Relaxed structures from a DFT study of an adlayer of RuCp on Al-terminated RuAl(100)

They can include metastable forms and reference structures, such as a clean host or a free molecule. Learned potentials proposed many of the starting structures, and made any amorphous part.

A slab (Al72C20H20Ru58), relaxed in rev-vdW-DF2 with the first 72 atoms held:
170
Lattice="12.6974 0 0 0 12.6974 0 0 0 27.5" pbc="T T F"
Al 0 0 6
Al 4.233 0 6
Al 8.465 0 6
Al 2.116 2.116 6
Al 6.349 2.116 6
Al 10.581 2.116 6
Al 0 4.233 6
Al 4.233 4.233 6
Al 8.465 4.233 6
Al 2.116 6.349 6
Al 6.349 6.349 6
Al 10.581 6.349 6
Al 0 8.465 6
Al 4.233 8.465 6
Al 8.465 8.465 6
Al 2.116 10.581 6
Al 6.349 10.581 6
Al 10.581 10.581 6
Ru 2.116 0 7.496
Ru 6.349 0 7.496
Ru 10.581 0 7.496
Ru 0 2.116 7.496
Ru 4.233 2.116 7.496
Ru 8.465 2.116 7.496
Ru 2.116 4.233 7.496
Ru 6.349 4.233 7.496
Ru 10.581 4.233 7.496
Ru 0 6.349 7.496
Ru 4.233 6.349 7.496
Ru 8.465 6.349 7.496
Ru 2.116 8.465 7.496
Ru 6.349 8.465 7.496
Ru 10.581 8.465 7.496
Ru 0 10.581 7.496
Ru 4.233 10.581 7.496
Ru 8.465 10.581 7.496
Al 0 0 8.993
Al 4.233 0 8.993
Al 8.465 0 8.993
Al 2.116 2.116 8.993
Al 6.349 2.116 8.993
Al 10.581 2.116 8.993
Al 0 4.233 8.993
Al 4.233 4.233 8.993
Al 8.465 4.233 8.993
Al 2.116 6.349 8.993
Al 6.349 6.349 8.993
Al 10.581 6.349 8.993
Al 0 8.465 8.993
Al 4.233 8.465 8.993
Al 8.465 8.465 8.993
Al 2.116 10.581 8.993
Al 6.349 10.581 8.993
Al 10.581 10.581 8.993
Ru 2.116 0 10.489
Ru 6.349 0 10.489
Ru 10.581 0 10.489
Ru 0 2.116 10.489
Ru 4.233 2.116 10.489
Ru 8.465 2.116 10.489
Ru 2.116 4.233 10.489
Ru 6.349 4.233 10.489
Ru 10.581 4.233 10.489
Ru 0 6.349 10.489
Ru 4.233 6.349 10.489
Ru 8.465 6.349 10.489
Ru 2.116 8.465 10.489
Ru 6.349 8.465 10.489
Ru 10.581 8.465 10.489
Ru 0 10.581 10.489
Ru 4.233 10.581 10.489
Ru 8.465 10.581 10.489
Al 12.688 -0.001 11.963
Al 2.111 2.119 11.971
Al 6.345 2.115 11.972
Al 10.575 2.113 11.958
Al 0.013 4.247 11.981
Al 4.23 4.228 11.972
Al 8.45 4.228 11.961
Al 2.109 6.341 11.975
Al 6.345 6.335 11.961
Al 10.593 6.361 11.961
Al 0.002 8.478 11.989
Al 4.227 8.458 11.957
Al 8.476 8.478 11.96
Al 2.113 10.571 11.962
Al 6.362 10.594 11.98
Al 10.594 10.585 11.987
Al 4.235 12.693 11.97
Al 8.457 12.69 11.974
Ru 10.576 4.242 13.408
Ru 6.356 8.46 13.408
Ru 2.097 12.677 13.443
Ru 4.222 2.107 13.491
Ru 8.462 2.12 13.483
Ru 12.675 2.106 13.481
Ru 4.237 6.343 13.482
Ru 8.468 6.355 13.456
Ru 12.69 6.389 13.516
Ru 0.024 10.606 13.465
Ru 4.219 10.56 13.477
Ru 8.505 10.573 13.516
Ru 10.605 0.047 13.554
Ru 2.077 4.193 13.608
Ru 6.382 4.271 13.602
Ru 10.55 8.437 13.563
Ru 2.159 8.488 13.554
Ru 6.31 12.66 13.604
Al 8.472 -0.001 14.769
Al 6.346 2.115 14.765
Al 4.229 4.227 14.77
Al 2.116 6.357 14.77
Al 2.075 2.016 14.873
Al 10.574 2.187 14.909
Al 8.533 4.239 14.902
Al 12.623 4.248 14.924
Al 10.575 6.299 14.915
Al 6.356 6.42 14.921
Al 4.297 8.456 14.896
Al 8.404 8.457 14.925
Al 0.015 8.558 14.875
Al 6.364 10.509 14.908
Al 10.67 10.599 14.867
Al 4.136 12.655 14.87
Al 2.102 10.606 15
Al 0.028 12.689 14.998
Ru 10.564 4.234 16.366
Ru 6.314 8.464 16.37
Ru 2.167 0.037 16.479
Ru 12.672 10.574 16.484
H 4.335 2.073 17.084
H 11.71 7.768 17.242
H 9.814 9.707 17.168
C 10.838 9.835 17.526
C 3.609 1.41 17.551
C 11.847 8.8 17.571
H 1.821 2.754 17.811
C 2.274 1.771 17.933
H 4.805 12.233 17.904
C 3.86 0.068 17.988
H 9.639 1.97 18.134
H 8.074 4.172 18.112
C 9.162 4.167 18.15
H 4.304 7.054 18.078
C 5.161 7.722 18.137
C 5.117 9.158 18.133
H 4.22 9.767 18.052
C 9.991 2.999 18.164
C 11.339 10.968 18.249
C 11.354 3.424 18.297
C 10.009 5.315 18.268
H 9.676 6.348 18.325
C 6.528 7.322 18.307
C 0.263 9.306 18.32
C 6.458 9.638 18.3
H 12.216 2.769 18.378
C 11.366 4.858 18.363
H 6.889 6.301 18.401
C 7.325 8.505 18.407
H 6.764 10.679 18.385
H 10.805 11.899 18.424
H 12.241 5.485 18.512
C 1.69 0.641 18.578
H 8.396 8.54 18.591
H 1.171 8.758 18.56
C 2.672 12.286 18.613
C 12.637 10.633 18.738
H 0.69 0.609 18.999
H 2.562 11.308 19.069
H 0.543 11.253 19.387

A slab (Al72C20H20Ru58), relaxed in rev-vdW-DF2 with the first 72 atoms held:
170
Lattice="12.6974 0 0 0 12.6974 0 0 0 27.5" pbc="T T F"
Al 0 0 6
Al 4.233 0 6
Al 8.465 0 6
Al 2.116 2.116 6
Al 6.349 2.116 6
Al 10.581 2.116 6
Al 0 4.233 6
Al 4.233 4.233 6
Al 8.465 4.233 6
Al 2.116 6.349 6
Al 6.349 6.349 6
Al 10.581 6.349 6
Al 0 8.465 6
Al 4.233 8.465 6
Al 8.465 8.465 6
Al 2.116 10.581 6
Al 6.349 10.581 6
Al 10.581 10.581 6
Ru 2.116 0 7.496
Ru 6.349 0 7.496
Ru 10.581 0 7.496
Ru 0 2.116 7.496
Ru 4.233 2.116 7.496
Ru 8.465 2.116 7.496
Ru 2.116 4.233 7.496
Ru 6.349 4.233 7.496
Ru 10.581 4.233 7.496
Ru 0 6.349 7.496
Ru 4.233 6.349 7.496
Ru 8.465 6.349 7.496
Ru 2.116 8.465 7.496
Ru 6.349 8.465 7.496
Ru 10.581 8.465 7.496
Ru 0 10.581 7.496
Ru 4.233 10.581 7.496
Ru 8.465 10.581 7.496
Al 0 0 8.993
Al 4.233 0 8.993
Al 8.465 0 8.993
Al 2.116 2.116 8.993
Al 6.349 2.116 8.993
Al 10.581 2.116 8.993
Al 0 4.233 8.993
Al 4.233 4.233 8.993
Al 8.465 4.233 8.993
Al 2.116 6.349 8.993
Al 6.349 6.349 8.993
Al 10.581 6.349 8.993
Al 0 8.465 8.993
Al 4.233 8.465 8.993
Al 8.465 8.465 8.993
Al 2.116 10.581 8.993
Al 6.349 10.581 8.993
Al 10.581 10.581 8.993
Ru 2.116 0 10.489
Ru 6.349 0 10.489
Ru 10.581 0 10.489
Ru 0 2.116 10.489
Ru 4.233 2.116 10.489
Ru 8.465 2.116 10.489
Ru 2.116 4.233 10.489
Ru 6.349 4.233 10.489
Ru 10.581 4.233 10.489
Ru 0 6.349 10.489
Ru 4.233 6.349 10.489
Ru 8.465 6.349 10.489
Ru 2.116 8.465 10.489
Ru 6.349 8.465 10.489
Ru 10.581 8.465 10.489
Ru 0 10.581 10.489
Ru 4.233 10.581 10.489
Ru 8.465 10.581 10.489
Al 2.112 2.119 11.97
Al 6.345 2.114 11.972
Al 10.573 2.111 11.957
Al 0.012 4.246 11.98
Al 4.23 4.229 11.971
Al 8.45 4.229 11.961
Al 2.109 6.342 11.974
Al 6.344 6.335 11.961
Al 10.593 6.361 11.961
Al 0.003 8.478 11.988
Al 4.228 8.459 11.958
Al 8.477 8.477 11.96
Al 2.115 10.572 11.962
Al 6.363 10.595 11.981
Al 10.595 10.584 11.989
Al 4.235 12.692 11.971
Al 8.456 12.69 11.975
Al 12.687 12.695 11.962
Ru 10.575 4.24 13.407
Ru 6.358 8.461 13.408
Ru 2.095 12.679 13.443
Ru 4.224 2.106 13.491
Ru 8.459 2.121 13.482
Ru 12.674 2.104 13.477
Ru 4.236 6.347 13.482
Ru 8.469 6.354 13.456
Ru 12.689 6.388 13.516
Ru 0.025 10.604 13.465
Ru 4.22 10.561 13.482
Ru 8.506 10.573 13.516
Ru 10.603 0.043 13.555
Ru 2.077 4.195 13.603
Ru 6.385 4.269 13.601
Ru 10.55 8.436 13.564
Ru 2.162 8.491 13.554
Ru 6.308 12.661 13.607
Al 8.472 0 14.77
Al 6.342 2.115 14.772
Al 4.229 4.231 14.763
Al 2.115 6.357 14.769
Al 2.074 2.023 14.863
Al 10.572 2.182 14.9
Al 8.532 4.241 14.912
Al 12.622 4.248 14.915
Al 10.573 6.289 14.92
Al 6.354 6.42 14.909
Al 4.301 8.458 14.904
Al 8.413 8.459 14.922
Al 0.016 8.553 14.866
Al 6.363 10.511 14.916
Al 10.676 10.598 14.878
Al 4.13 12.657 14.878
Al 2.11 10.614 15.001
Al 0.021 12.681 14.999
Ru 10.566 4.205 16.37
Ru 6.341 8.463 16.366
Ru 2.141 0.065 16.479
Ru 12.696 10.55 16.484
H 4.071 2.332 17.08
H 11.755 7.713 17.155
H 9.872 9.664 17.272
C 3.44 1.577 17.547
C 11.916 8.729 17.522
C 10.912 9.767 17.588
H 4.873 12.559 17.819
C 3.867 0.263 17.933
H 1.508 2.679 17.888
C 2.087 1.763 17.982
H 9.122 2.2 18.058
C 9.768 3.073 18.128
H 4.011 7.661 18.114
H 11.833 2.174 18.156
C 11.203 3.06 18.187
H 6.18 6.053 18.209
C 6.196 7.14 18.205
C 5.047 7.992 18.155
C 0.375 9.189 18.235
C 5.497 9.351 18.238
C 9.331 4.433 18.25
C 11.647 4.415 18.344
H 8.3 4.773 18.29
C 7.359 7.969 18.317
C 6.929 9.337 18.341
H 4.857 10.229 18.261
C 11.463 10.86 18.336
C 10.492 5.259 18.383
H 8.383 7.618 18.415
H 1.291 8.625 18.395
H 12.677 4.745 18.465
H 10.496 6.334 18.544
H 7.569 10.206 18.471
C 1.667 0.556 18.611
H 10.946 11.783 18.588
C 2.766 12.324 18.581
C 0.088 10.493 18.736
H 2.782 11.325 19.007
H 0.695 0.399 19.066
H 0.737 11.07 19.38

A slab (Al72C25H25Ru59), relaxed in rev-vdW-DF2 with the first 72 atoms held:
181
Lattice="12.6974 0 0 0 12.6974 0 0 0 27.5" pbc="T T F"
Al 0 0 6
Al 4.233 0 6
Al 8.465 0 6
Al 2.116 2.116 6
Al 6.349 2.116 6
Al 10.581 2.116 6
Al 0 4.233 6
Al 4.233 4.233 6
Al 8.465 4.233 6
Al 2.116 6.349 6
Al 6.349 6.349 6
Al 10.581 6.349 6
Al 0 8.465 6
Al 4.233 8.465 6
Al 8.465 8.465 6
Al 2.116 10.581 6
Al 6.349 10.581 6
Al 10.581 10.581 6
Ru 2.116 0 7.496
Ru 6.349 0 7.496
Ru 10.581 0 7.496
Ru 0 2.116 7.496
Ru 4.233 2.116 7.496
Ru 8.465 2.116 7.496
Ru 2.116 4.233 7.496
Ru 6.349 4.233 7.496
Ru 10.581 4.233 7.496
Ru 0 6.349 7.496
Ru 4.233 6.349 7.496
Ru 8.465 6.349 7.496
Ru 2.116 8.465 7.496
Ru 6.349 8.465 7.496
Ru 10.581 8.465 7.496
Ru 0 10.581 7.496
Ru 4.233 10.581 7.496
Ru 8.465 10.581 7.496
Al 0 0 8.993
Al 4.233 0 8.993
Al 8.465 0 8.993
Al 2.116 2.116 8.993
Al 6.349 2.116 8.993
Al 10.581 2.116 8.993
Al 0 4.233 8.993
Al 4.233 4.233 8.993
Al 8.465 4.233 8.993
Al 2.116 6.349 8.993
Al 6.349 6.349 8.993
Al 10.581 6.349 8.993
Al 0 8.465 8.993
Al 4.233 8.465 8.993
Al 8.465 8.465 8.993
Al 2.116 10.581 8.993
Al 6.349 10.581 8.993
Al 10.581 10.581 8.993
Ru 2.116 0 10.489
Ru 6.349 0 10.489
Ru 10.581 0 10.489
Ru 0 2.116 10.489
Ru 4.233 2.116 10.489
Ru 8.465 2.116 10.489
Ru 2.116 4.233 10.489
Ru 6.349 4.233 10.489
Ru 10.581 4.233 10.489
Ru 0 6.349 10.489
Ru 4.233 6.349 10.489
Ru 8.465 6.349 10.489
Ru 2.116 8.465 10.489
Ru 6.349 8.465 10.489
Ru 10.581 8.465 10.489
Ru 0 10.581 10.489
Ru 4.233 10.581 10.489
Ru 8.465 10.581 10.489
Al 0.003 0.002 11.973
Al 2.118 2.121 11.988
Al 6.348 2.114 11.957
Al 10.594 2.127 11.98
Al 0.011 4.221 11.986
Al 4.235 4.225 11.958
Al 8.486 4.243 11.979
Al 2.122 6.343 11.951
Al 10.573 6.348 11.981
Al 6.346 6.352 11.968
Al 4.238 8.47 11.983
Al 8.472 8.469 11.985
Al 12.69 8.467 11.951
Al 2.112 10.589 11.989
Al 6.335 10.57 11.973
Al 10.568 10.579 11.959
Al 4.219 12.69 11.975
Al 8.46 12.695 11.957
Ru 8.472 2.12 13.417
Ru 4.22 6.329 13.446
Ru 12.66 10.565 13.446
Ru 2.101 0.031 13.538
Ru 6.346 -0.001 13.482
Ru 4.283 2.143 13.543
Ru 2.149 4.25 13.453
Ru 6.339 4.224 13.48
Ru 10.63 4.254 13.541
Ru 0.039 6.376 13.491
Ru 2.074 8.43 13.487
Ru 6.385 8.452 13.529
Ru 10.596 8.479 13.451
Ru 8.486 10.627 13.545
Ru 10.563 12.681 13.481
Ru 12.672 2.085 13.572
Ru 8.428 6.324 13.555
Ru 4.183 10.553 13.598
Al 4.225 0.011 14.775
Al 10.612 6.416 14.823
Al 4.193 8.378 14.83
Al 6.351 10.575 14.762
Al 8.462 0.067 14.911
Al 6.414 2.118 14.897
Al 10.532 2.123 14.923
Al 2.148 2.215 14.866
Al 8.48 4.185 14.894
Al 0.112 4.264 14.881
Al 6.26 6.319 14.89
Al 8.558 8.482 14.884
Al 1.992 10.54 14.88
Al 12.655 12.599 14.87
Al 4.235 4.275 15.003
Al 2.138 6.332 14.984
Al 12.681 8.48 14.979
Al 10.575 10.532 15.005
Ru 8.443 2.117 16.361
Ru 2.145 4.218 16.485
Ru 4.24 6.448 16.484
Ru 10.591 8.346 16.48
Ru 12.655 10.598 16.481
H 10.459 5.327 17.047
H 1.786 0.166 17.149
H 4.378 9.455 17.076
H 0.289 1.971 17.158
H 8.159 6.674 17.17
H 6.682 8.107 17.175
C 10.351 6.342 17.441
C 4.493 8.441 17.467
C 0.931 2.714 17.619
C 9.102 7.049 17.558
C 5.741 7.73 17.564
C 1.157 12.11 17.611
H 11.852 0.438 17.889
H 2.921 1.663 17.895
H 6.631 0.445 18.038
C 2.308 2.554 17.994
C 0.5 4.016 18.032
H 12.181 4.396 17.978
H 2.629 10.445 17.959
C 1.608 10.812 18.017
C 12.479 12.254 17.997
C 7.401 1.21 18.111
H 6.218 3.133 18.098
C 7.181 2.629 18.151
C 11.338 7.085 18.173
C 3.511 7.696 18.199
H 9.293 0.002 18.31
C 8.81 0.975 18.262
C 8.453 3.265 18.324
H 12.383 6.809 18.289
H 2.469 7.975 18.33
C 9.456 2.248 18.391
H 8.624 4.333 18.436
C 5.533 6.565 18.369
C 9.314 8.207 18.37
H 10.516 2.414 18.568
C 2.733 3.768 18.596
C 1.618 4.676 18.619
C 0.502 10.137 18.609
C 12.072 11.031 18.596
H 6.292 5.846 18.668
C 10.687 8.219 18.748
H 8.555 8.923 18.68
C 4.163 6.553 18.758
H 3.728 3.936 18.992
H 0.531 9.141 19.039
H 11.082 10.845 18.995
H 1.604 5.671 19.053
H 3.714 5.845 19.439
H 11.14 8.922 19.433

A slab (Al72C25H25Ru59), relaxed in rev-vdW-DF2 with the first 72 atoms held:
181
Lattice="12.6974 0 0 0 12.6974 0 0 0 27.5" pbc="T T F"
Al 0 0 6
Al 4.233 0 6
Al 8.465 0 6
Al 2.116 2.116 6
Al 6.349 2.116 6
Al 10.581 2.116 6
Al 0 4.233 6
Al 4.233 4.233 6
Al 8.465 4.233 6
Al 2.116 6.349 6
Al 6.349 6.349 6
Al 10.581 6.349 6
Al 0 8.465 6
Al 4.233 8.465 6
Al 8.465 8.465 6
Al 2.116 10.581 6
Al 6.349 10.581 6
Al 10.581 10.581 6
Ru 2.116 0 7.496
Ru 6.349 0 7.496
Ru 10.581 0 7.496
Ru 0 2.116 7.496
Ru 4.233 2.116 7.496
Ru 8.465 2.116 7.496
Ru 2.116 4.233 7.496
Ru 6.349 4.233 7.496
Ru 10.581 4.233 7.496
Ru 0 6.349 7.496
Ru 4.233 6.349 7.496
Ru 8.465 6.349 7.496
Ru 2.116 8.465 7.496
Ru 6.349 8.465 7.496
Ru 10.581 8.465 7.496
Ru 0 10.581 7.496
Ru 4.233 10.581 7.496
Ru 8.465 10.581 7.496
Al 0 0 8.993
Al 4.233 0 8.993
Al 8.465 0 8.993
Al 2.116 2.116 8.993
Al 6.349 2.116 8.993
Al 10.581 2.116 8.993
Al 0 4.233 8.993
Al 4.233 4.233 8.993
Al 8.465 4.233 8.993
Al 2.116 6.349 8.993
Al 6.349 6.349 8.993
Al 10.581 6.349 8.993
Al 0 8.465 8.993
Al 4.233 8.465 8.993
Al 8.465 8.465 8.993
Al 2.116 10.581 8.993
Al 6.349 10.581 8.993
Al 10.581 10.581 8.993
Ru 2.116 0 10.489
Ru 6.349 0 10.489
Ru 10.581 0 10.489
Ru 0 2.116 10.489
Ru 4.233 2.116 10.489
Ru 8.465 2.116 10.489
Ru 2.116 4.233 10.489
Ru 6.349 4.233 10.489
Ru 10.581 4.233 10.489
Ru 0 6.349 10.489
Ru 4.233 6.349 10.489
Ru 8.465 6.349 10.489
Ru 2.116 8.465 10.489
Ru 6.349 8.465 10.489
Ru 10.581 8.465 10.489
Ru 0 10.581 10.489
Ru 4.233 10.581 10.489
Ru 8.465 10.581 10.489
Al 2.121 6.343 11.95
Al 0.002 -0.001 11.973
Al 8.463 -0.001 11.957
Al 2.12 2.123 11.988
Al 6.347 2.111 11.956
Al 10.596 2.131 11.983
Al 0.006 4.216 11.987
Al 4.232 4.223 11.958
Al 8.484 4.243 11.978
Al 10.574 6.35 11.982
Al 6.349 6.352 11.967
Al 4.237 8.47 11.984
Al 8.47 8.47 11.984
Al 12.69 8.468 11.951
Al 2.116 10.593 11.989
Al 6.337 10.571 11.974
Al 10.571 10.581 11.958
Al 4.217 12.687 11.977
Ru 8.469 2.121 13.415
Ru 4.219 6.326 13.442
Ru 10.596 8.485 13.448
Ru 12.665 10.567 13.45
Ru 2.095 0.04 13.541
Ru 4.28 2.142 13.547
Ru 2.143 4.25 13.455
Ru 6.336 4.218 13.475
Ru 10.623 4.263 13.548
Ru 0.038 6.376 13.487
Ru 2.077 8.431 13.482
Ru 6.38 8.454 13.526
Ru 8.489 10.632 13.543
Ru 6.349 12.695 13.481
Ru 10.569 12.681 13.485
Ru 12.68 2.075 13.572
Ru 8.434 6.324 13.553
Ru 4.188 10.546 13.608
Al 4.229 0.012 14.767
Al 10.616 6.429 14.84
Al 6.356 10.574 14.768
Al 8.465 0.069 14.911
Al 6.413 2.116 14.901
Al 10.529 2.121 14.908
Al 2.15 2.22 14.888
Al 8.476 4.187 14.899
Al 0.096 4.259 14.864
Al 6.262 6.312 14.865
Al 4.191 8.366 14.851
Al 8.556 8.491 14.863
Al 2.004 10.544 14.864
Al 12.654 12.595 14.901
Al 4.215 4.26 15
Al 2.143 6.345 14.98
Al 12.677 8.471 14.974
Al 10.595 10.547 15.009
Ru 8.448 2.117 16.36
Ru 2.09 4.259 16.484
Ru 4.271 6.394 16.475
Ru 10.562 8.392 16.472
Ru 0.017 10.555 16.488
H 12.416 2.527 17.133
H 8.182 6.64 17.056
H 6.684 8.104 17.062
H 2.403 12.26 17.148
H 10.543 5.449 17.305
H 4.341 9.309 17.384
C 9.045 7.107 17.52
C 5.822 7.633 17.525
C 0.562 3.045 17.586
C 10.331 6.474 17.615
C 1.569 11.726 17.599
H 2.185 1.47 17.67
C 4.548 8.276 17.665
H 12.645 0.596 17.792
C 1.866 2.491 17.841
C 0.276 12.268 17.919
H 6.757 0.346 18.056
C 7.482 1.155 18.121
H 6.184 3.003 18.125
C 0.527 4.367 18.132
H 2.482 9.724 18.051
C 1.622 10.381 18.084
C 7.177 2.558 18.165
H 12.362 5.021 18.16
C 5.768 6.366 18.192
C 9.098 8.356 18.218
H 9.448 0.065 18.29
C 8.905 1.006 18.254
C 8.41 3.27 18.322
H 6.584 5.659 18.311
C 9.474 2.316 18.377
H 8.524 4.346 18.434
C 3.695 7.388 18.395
C 11.188 7.355 18.35
H 8.275 9.049 18.372
H 10.523 2.546 18.545
C 2.637 3.489 18.507
H 12.227 7.163 18.606
C 12.224 11.24 18.563
C 1.804 4.644 18.688
C 4.458 6.218 18.721
H 2.667 7.588 18.684
C 10.418 8.506 18.724
C 0.364 10.08 18.668
H 3.659 3.359 18.852
H 11.214 11.349 18.946
H 2.061 5.554 19.214
H 0.123 9.148 19.162
H 4.132 5.384 19.329
H 10.748 9.327 19.347

A slab (Al72C25H25Ru59), relaxed in rev-vdW-DF2 with the first 72 atoms held:
181
Lattice="12.6974 0 0 0 12.6974 0 0 0 27.5" pbc="T T F"
Al 0 0 6
Al 4.233 0 6
Al 8.465 0 6
Al 2.116 2.116 6
Al 6.349 2.116 6
Al 10.581 2.116 6
Al 0 4.233 6
Al 4.233 4.233 6
Al 8.465 4.233 6
Al 2.116 6.349 6
Al 6.349 6.349 6
Al 10.581 6.349 6
Al 0 8.465 6
Al 4.233 8.465 6
Al 8.465 8.465 6
Al 2.116 10.581 6
Al 6.349 10.581 6
Al 10.581 10.581 6
Ru 2.116 0 7.496
Ru 6.349 0 7.496
Ru 10.581 0 7.496
Ru 0 2.116 7.496
Ru 4.233 2.116 7.496
Ru 8.465 2.116 7.496
Ru 2.116 4.233 7.496
Ru 6.349 4.233 7.496
Ru 10.581 4.233 7.496
Ru 0 6.349 7.496
Ru 4.233 6.349 7.496
Ru 8.465 6.349 7.496
Ru 2.116 8.465 7.496
Ru 6.349 8.465 7.496
Ru 10.581 8.465 7.496
Ru 0 10.581 7.496
Ru 4.233 10.581 7.496
Ru 8.465 10.581 7.496
Al 0 0 8.993
Al 4.233 0 8.993
Al 8.465 0 8.993
Al 2.116 2.116 8.993
Al 6.349 2.116 8.993
Al 10.581 2.116 8.993
Al 0 4.233 8.993
Al 4.233 4.233 8.993
Al 8.465 4.233 8.993
Al 2.116 6.349 8.993
Al 6.349 6.349 8.993
Al 10.581 6.349 8.993
Al 0 8.465 8.993
Al 4.233 8.465 8.993
Al 8.465 8.465 8.993
Al 2.116 10.581 8.993
Al 6.349 10.581 8.993
Al 10.581 10.581 8.993
Ru 2.116 0 10.489
Ru 6.349 0 10.489
Ru 10.581 0 10.489
Ru 0 2.116 10.489
Ru 4.233 2.116 10.489
Ru 8.465 2.116 10.489
Ru 2.116 4.233 10.489
Ru 6.349 4.233 10.489
Ru 10.581 4.233 10.489
Ru 0 6.349 10.489
Ru 4.233 6.349 10.489
Ru 8.465 6.349 10.489
Ru 2.116 8.465 10.489
Ru 6.349 8.465 10.489
Ru 10.581 8.465 10.489
Ru 0 10.581 10.489
Ru 4.233 10.581 10.489
Ru 8.465 10.581 10.489
Al 4.238 -0.001 11.98
Al 8.454 0.01 11.989
Al 12.68 0.007 11.976
Al 2.13 2.105 11.982
Al 6.362 2.104 11.965
Al 10.583 2.108 11.981
Al -0.001 4.229 11.957
Al 4.236 4.234 11.965
Al 8.475 4.23 11.967
Al 2.125 6.341 11.974
Al 6.35 6.352 11.977
Al 10.579 6.359 11.977
Al 4.235 8.454 11.974
Al 8.464 8.473 11.985
Al 12.682 8.46 11.959
Al 2.111 10.584 11.961
Al 6.356 10.589 11.974
Al 10.569 10.589 11.968
Ru 4.27 2.108 13.449
Ru 8.469 6.355 13.429
Ru 2.105 8.46 13.409
Ru 6.372 0.013 13.501
Ru 10.532 0 13.481
Ru 0.04 2.115 13.514
Ru 8.445 2.15 13.544
Ru 6.375 4.21 13.496
Ru 10.581 4.208 13.519
Ru 2.125 4.253 13.518
Ru 4.276 6.326 13.54
Ru 12.664 6.352 13.499
Ru 6.309 8.482 13.536
Ru 4.221 10.584 13.483
Ru 8.475 10.571 13.523
Ru 12.673 10.577 13.474
Ru 2.102 12.651 13.542
Ru 10.606 8.519 13.561
Al 0.015 4.236 14.767
Al 4.257 4.166 14.832
Al 6.344 10.633 14.827
Al 4.18 0.043 14.936
Al 2.223 2.097 14.882
Al 10.577 2.076 14.874
Al 8.476 4.296 14.936
Al 2.114 6.402 14.876
Al 6.415 6.352 14.93
Al 10.535 6.359 14.886
Al 4.148 8.45 14.927
Al 8.455 8.43 14.898
Al 0.05 8.46 14.884
Al 2.11 10.506 14.907
Al 12.692 12.691 14.861
Al 6.364 2.05 15.01
Al 10.549 10.659 15.001
Al 8.427 0.019 15.114
Ru 10.753 0.089 16.385
Ru 8.516 6.378 16.372
Ru 2.042 8.436 16.375
Ru 4.303 2.224 16.467
Ru 6.119 12.532 16.496
H 6.405 9.473 16.893
H 3.585 5.175 16.967
C 6.309 10.474 17.329
C 3.776 4.186 17.395
H 11.221 2.897 17.516
H 0.623 1.17 17.556
H 1.697 3.338 17.592
H 4.088 10.68 17.571
H 8.45 11.072 17.654
C 12.288 0.932 17.807
C 11.178 1.838 17.771
C 2.766 3.227 17.765
H 5.979 4.254 17.823
H 12.327 9.438 17.849
C 5.08 11.059 17.797
C 7.397 11.269 17.835
C 5.029 3.741 17.936
H 0.07 6.754 17.884
C 0.82 7.529 18.026
H 10.504 7.879 18.046
C 0.587 8.945 18.009
H 10.656 5.164 18.098
C 9.745 5.757 18.142
C 9.667 7.19 18.12
C 10.021 1.131 18.236
H 9.024 1.553 18.323
C 8.421 5.244 18.329
C 2.201 7.313 18.341
C 8.294 7.558 18.298
C 1.829 9.598 18.309
C 11.822 12.375 18.322
H 8.158 4.194 18.44
C 7.526 6.359 18.421
H 7.912 8.57 18.391
H 1.975 10.67 18.418
C 3.401 2.196 18.529
H 2.676 6.35 18.505
C 2.822 8.587 18.511
H 12.439 11.507 18.528
C 4.795 2.521 18.633
H 6.456 6.312 18.606
C 5.415 12.181 18.605
C 6.839 12.326 18.624
C 10.425 12.498 18.596
H 3.858 8.755 18.792
H 2.894 1.351 18.988
H 9.805 11.741 19.067
H 4.698 0.082 19.151
H 7.398 0.372 19.186
H 5.553 1.971 19.178
